Relaxed structures: Ag3AsSe4

In Ag3AsSe4, one As atom in 4 was replaced by W or Bi. All runs used one cell of 32 atoms, in which the atoms and the lattice relaxed.

Ag3AsSe4 (Pmn21), relaxed in r2SCAN+D3(BJ):
{"group": "Pmn2_1", "cell": {"a": 7.98, "b": 7.399, "c": 6.664}, "sites": [["Ag", "2a", 0, 0.164, 0.0006], ["Ag", "4b", 0.2024, 0.2802, 0.3748], ["As", "2a", 0, 0.8006, 0.4031], ["Se", "2a", 0, 0.0771, 0.5777], ["Se", "2a", 0, 0.8144, 0.0508], ["Se", "4b", 0.2347, 0.6302, 0.502]]}

Ag3AsSe4 (Pmn21), relaxed in HSE06:
{"group": "Pmn2_1", "cell": {"a": 8.3, "b": 7.314, "c": 6.949}, "sites": [["Ag", "2a", 0, 0.1459, 0.9296], ["Ag", "4b", 0.2374, 0.312, 0.3952], ["As", "2a", 0, 0.8182, 0.4127], ["Se", "2a", 0, 0.1143, 0.5401], ["Se", "2a", 0, 0.8111, 0.0756], ["Se", "4b", 0.2313, 0.6616, 0.5186]]}

Ag3AsSe4 (Pmn21), relaxed in HISS:
{"group": "Pmn2_1", "cell": {"a": 8.281, "b": 7.288, "c": 6.931}, "sites": [["Ag", "2a", 0, 0.1454, 0.9274], ["Ag", "4b", 0.2382, 0.3125, 0.3961], ["As", "2a", 0, 0.8175, 0.4129], ["Se", "2a", 0, 0.1124, 0.538], ["Se", "2a", 0, 0.8115, 0.0783], ["Se", "4b", 0.2299, 0.663, 0.5185]]}

W substituting for As in Ag3AsSe4 (Pmn21), 1 in 4, relaxed in r2SCAN:
32
Lattice="0 7.3406 7.025 0 -7.2231 6.9007 8.2515 0.0588 6.9629" pbc="T T T"
Se 0 -0.756 3.167
W 0 1.424 4.003
Ag 1.924 -2.295 4.239
Se 0 1.444 6.335
Se 0 -5.952 6.478
Se 4.111 0.982 6.644
Se 2.052 -2.314 6.832
Se 2.178 4.778 6.866
Ag 2.197 -4.844 7.511
As 4.125 -1.258 7.529
Ag 0 6.104 7.453
Ag 6.054 2.438 7.573
Ag 0 -0.874 7.665
Ag 2.158 2.253 7.777
Se 4.232 -1.263 9.926
Se 4.02 6.018 9.988
Se 1.956 -4.709 10.179
Se 6.295 2.573 10.241
Se 6.363 -4.734 10.283
Se 0 -0.842 10.275
Se 1.888 2.547 10.345
Ag 4.185 -6.143 10.892
Ag 4.066 1.139 10.954
As 0 1.348 11.144
Ag 2.124 -2.162 11.191
Ag 6.327 -2.237 11.202
Ag 6.127 5.12 11.254
Se 4.141 1.041 13.607
Se 6.199 -2.255 13.794
Se 6.073 4.837 13.829
As 4.126 -1.199 14.492
Ag 6.093 2.312 14.74

W substituting for As in Ag3AsSe4 (Pmn21), 1 in 4, relaxed in PBEsol:
32
Lattice="0 7.2377 6.938 0 -7.1217 6.8151 8.1417 0.058 6.8766" pbc="T T T"
Se 0 -0.778 3.118
W 0 1.405 3.945
Ag 1.888 -2.286 4.164
Se 0 1.422 6.278
Se 0 -5.864 6.46
Se 4.064 1.027 6.551
Se 1.99 -2.276 6.719
Se 2.114 4.704 6.776
Ag 2.151 -4.751 7.431
As 4.07 -1.224 7.432
Ag 0 6.035 7.393
Ag 5.991 2.429 7.492
Ag 0 -0.844 7.581
Ag 2.111 2.229 7.667
Se 4.176 -1.247 9.845
Se 3.965 5.932 9.907
Se 1.973 -4.64 10.046
Se 6.248 -4.669 10.136
Se 0 -0.906 10.139
Se 6.169 2.539 10.107
Se 1.894 2.511 10.197
Ag 4.126 -6.055 10.764
Ag 4.016 1.124 10.826
Ag 2.094 -2.168 11.047
Ag 6.254 -2.228 11.041
As 0 1.298 11.015
Ag 6.048 5.012 11.108
Se 4.078 1.085 13.428
Se 6.151 -2.218 13.596
Se 6.028 4.762 13.652
As 4.072 -1.166 14.309
Ag 6.031 2.287 14.543

W substituting for As in Ag3AsSe4 (Pmn21), 1 in 4, relaxed in r2SCAN+D3(BJ):
32
Lattice="0 7.2934 7.0057 0 -7.1586 6.8631 8.1059 0.0674 6.9344" pbc="T T T"
Se 0 -0.689 3.063
W 0 1.475 3.931
Ag 1.776 -2.236 4.274
Se 0 1.565 6.259
Se 0 -5.996 6.479
Se 4.038 0.966 6.578
Se 1.935 -2.252 6.839
Se 2.188 4.643 6.838
Ag 2.156 -4.782 7.428
Ag 0 5.926 7.378
As 4.046 -1.257 7.488
Ag 5.949 2.444 7.499
Ag 0 -0.629 7.676
Ag 2.124 2.125 7.845
Se 4.222 -1.271 9.874
Se 3.884 5.955 9.946
Se 1.95 -4.594 10.077
Se 6.156 2.632 10.148
Se 0 -0.818 10.246
Se 6.236 -4.662 10.29
Se 1.87 2.564 10.361
Ag 4.074 -6.106 10.795
Ag 4.032 1.121 10.866
As 0 1.345 11.143
Ag 6.33 -2.169 11.209
Ag 2.124 -2.1 11.164
Ag 5.982 5.126 11.235
Se 4.068 1.033 13.513
Se 6.171 -2.185 13.774
Se 5.918 4.711 13.773
As 4.059 -1.19 14.422
Ag 5.982 2.192 14.779

Bi substituting for As in Ag3AsSe4 (Pmn21), 1 in 4, relaxed in r2SCAN:
32
Lattice="0 7.3046 6.905 0 -7.3253 6.9271 8.2376 -0.0104 6.916" pbc="T T T"
Se 0 -1.064 2.768
Bi 0 1.296 4.007
Ag 1.992 -2.104 4.066
Se 0 -6.223 6.522
Se 4.215 0.837 6.602
Se 2.081 -2.328 6.68
Se 0 1.761 6.657
Se 2.379 4.551 6.855
Ag 0 5.74 6.949
Ag 0 -0.769 7.338
Ag 2.022 -4.852 7.53
As 4.084 -1.327 7.513
Ag 2.285 1.941 7.947
Se 3.957 -1.436 9.875
Se 4.28 5.879 9.864
Se 2.122 -4.662 10.137
Se 0 -0.806 10.053
Se 6.116 2.653 10.126
Se 1.948 2.498 10.447
Se 6.29 -4.817 10.458
Ag 4.061 -6.301 10.8
Ag 4.177 1.014 10.789
Ag 6.246 -2.115 10.982
As 0 1.325 11.085
Ag 1.7 -2.268 11.333
Ag 6.538 5.047 11.322
Se 4.022 0.827 13.518
Se 6.156 -2.339 13.596
Se 5.859 4.54 13.771
Ag 6.215 -4.863 14.446
As 4.153 -1.337 14.429
Ag 5.952 1.93 14.863

Bi substituting for As in Ag3AsSe4 (Pmn21), 1 in 4, relaxed in PBEsol:
32
Lattice="0 7.0993 6.8637 0 -7.0863 6.8507 8.1119 0.0065 6.8572" pbc="T T T"
Se 0 -1.216 2.589
Bi 0 1.145 3.916
Ag 2.01 -2.001 3.972
Se 0 -6.101 6.52
Se 0 2.041 6.55
Se 1.936 -2.126 6.558
Se 4.119 0.994 6.583
Se 2.399 4.335 6.79
Ag 0 5.421 6.84
Ag 0 -0.456 7.307
Ag 1.916 -4.598 7.405
As 3.994 -1.213 7.431
Ag 2.112 1.799 7.971
Se 3.813 -1.416 9.815
Se 4.299 5.677 9.822
Se 0 -0.801 9.939
Se 2.112 -4.51 9.973
Se 6 2.582 9.979
Se 6.105 -4.672 10.417
Se 2.007 2.421 10.423
Ag 3.895 -6.175 10.81
Ag 6.102 -1.995 10.83
Ag 4.216 0.918 10.817
As 0 1.32 11.04
Ag 1.596 -2.254 11.273
Ag 6.516 4.839 11.28
Se 6.176 -2.119 13.415
Se 3.993 1.001 13.44
Se 5.713 4.342 13.647
Ag 6.196 -4.592 14.262
As 4.118 -1.206 14.288
Ag 6 1.806 14.829

Bi substituting for As in Ag3AsSe4 (Pmn21), 1 in 4, relaxed in r2SCAN+D3(BJ):
32
Lattice="0 7.2135 6.8796 0 -7.2086 6.8749 8.1455 0.0024 6.8772" pbc="T T T"
Se 0 -1.067 2.651
Bi 0 1.27 3.943
Ag 1.978 -2.018 4.012
Se 0 -6.217 6.494
Se 1.987 -2.215 6.611
Se 4.185 0.877 6.592
Se 0 1.934 6.568
Se 2.419 4.419 6.817
Ag 0 5.515 6.893
Ag 0 -0.561 7.314
Ag 1.914 -4.712 7.455
As 4.018 -1.29 7.455
Ag 2.201 1.814 7.972
Se 3.868 -1.431 9.808
Se 4.277 5.78 9.811
Se 2.115 -4.565 10.041
Se 0 -0.761 9.981
Se 6.03 2.646 10.044
Se 6.193 -4.721 10.432
Se 1.952 2.49 10.434
Ag 3.971 -6.247 10.783
Ag 4.174 0.964 10.785
Ag 6.167 -2.015 10.889
As 0 1.344 11.054
Ag 1.632 -2.228 11.305
Ag 6.514 4.983 11.307
Se 6.158 -2.213 13.489
Se 3.961 0.88 13.469
Se 5.727 4.421 13.694
Ag 6.232 -4.71 14.332
As 4.128 -1.288 14.332
Ag 5.944 1.816 14.849

Bi substituting for As in Ag3AsSe4 (Pmn21), 1 in 4, relaxed in HSE06:
32
Lattice="0 7.3623 7.0045 0 -7.3405 6.9818 8.3851 0.0109 6.9932" pbc="T T T"
Se 0 -1.077 3.12
Bi 0 1.328 4.097
Ag 2.011 -2.341 4.24
Se 0 -6.013 6.478
Se 4.188 0.853 6.7
Se 0 1.476 6.69
Se 2.309 4.846 6.847
Se 2.234 -2.404 6.861
Ag 0 6.188 7.424
Ag 2.205 -4.989 7.608
As 4.193 -1.313 7.585
Ag 0 -0.993 7.613
Ag 6.18 2.362 7.619
Ag 2.263 2.3 7.809
Se 4.241 -1.344 9.927
Se 4.144 6.008 9.938
Se 2.12 -4.744 10.243
Se 0 -0.866 10.309
Se 6.265 2.607 10.254
Se 6.456 -4.897 10.407
Se 1.929 2.454 10.418
Ag 4.195 -6.265 10.973
Ag 4.19 1.086 10.985
As 0 1.321 11.139
Ag 6.374 -2.33 11.234
Ag 2.088 -2.236 11.208
Ag 6.297 5.115 11.22
Se 4.197 0.864 13.693
Se 6.076 4.856 13.84
Se 6.151 -2.394 13.854
As 4.192 -1.302 14.578
Ag 6.122 2.31 14.802

Bi substituting for As in Ag3AsSe4 (Pmn21), 1 in 4, relaxed in HISS:
32
Lattice="0 7.3421 6.9845 0 -7.3219 6.9634 8.3634 0.0101 6.9739" pbc="T T T"
Se 0 -1.067 3.141
Bi 0 1.323 4.092
Ag 2.024 -2.352 4.219
Se 0 -5.982 6.449
Se 4.165 0.843 6.695
Se 0 1.442 6.66
Se 2.246 -2.399 6.843
Se 2.307 4.861 6.824
Ag 0 6.202 7.435
Ag 2.206 -4.985 7.59
As 4.18 -1.308 7.563
Ag 0 -1.026 7.597
Ag 6.158 2.347 7.601
Ag 2.241 2.327 7.766
Se 4.228 -1.335 9.885
Se 4.136 5.997 9.896
Se 2.106 -4.752 10.225
Se 6.258 2.58 10.235
Se 0 -0.852 10.29
Se 6.453 -4.896 10.371
Se 1.911 2.436 10.382
Ag 4.2 -6.252 10.963
Ag 4.164 1.08 10.973
As 0 1.32 11.108
Ag 6.339 -2.342 11.193
Ag 2.085 -2.241 11.16
Ag 6.279 5.091 11.171
Se 4.198 0.853 13.669
Se 6.118 -2.389 13.817
Se 6.056 4.871 13.798
As 4.183 -1.298 14.537
Ag 6.123 2.338 14.739
